Relaxed crystal structures

CsTm2Cu3Se5 (Cmcm), relaxed in r2SCAN:
{"group": "Cmcm", "cell": {"a": 4.079, "b": 14.572, "c": 17.192}, "sites": [["Cs", "4c", 0, 0.0609, 0.25], ["Tm", "8f", 0, 0.1933, 0.5921], ["Cu", "4c", 0, 0.3446, 0.25], ["Cu", "8f", 0, 0.4186, 0.5322], ["Se", "4c", 0, 0.7626, 0.25], ["Se", "8f", 0, 0.169, 0.0688], ["Se", "8f", 0, 0.4366, 0.1122]]}

KHo2CuSe4 (Cmcm), relaxed in r2SCAN:
{"group": "Cmcm", "cell": {"a": 4.08, "b": 13.904, "c": 14.231}, "sites": [["K", "4c", 0, 0.1123, 0.25], ["Ho", "8f", 0, 0.3656, 0.0646], ["Cu", "4c", 0, 0.8394, 0.25], ["Se", "4a", 0, 0, 0], ["Se", "4c", 0, 0.4355, 0.25], ["Se", "8f", 0, 0.2651, 0.6115]]}

BaAg2SnSe4 (Ama2), relaxed in r2SCAN:
{"group": "Ama2", "cell": {"a": 11.752, "b": 11.385, "c": 7.008}, "sites": [["Ba", "4a", 0, 0, 0], ["Ag", "8c", 0.1301, 0.2062, 0.4189], ["Sn", "4b", 0.25, 0.3549, 0.9163], ["Se", "4b", 0.25, 0.0469, 0.2253], ["Se", "4b", 0.25, 0.403, 0.2679], ["Se", "8c", 0.0769, 0.2501, 0.7769]]}
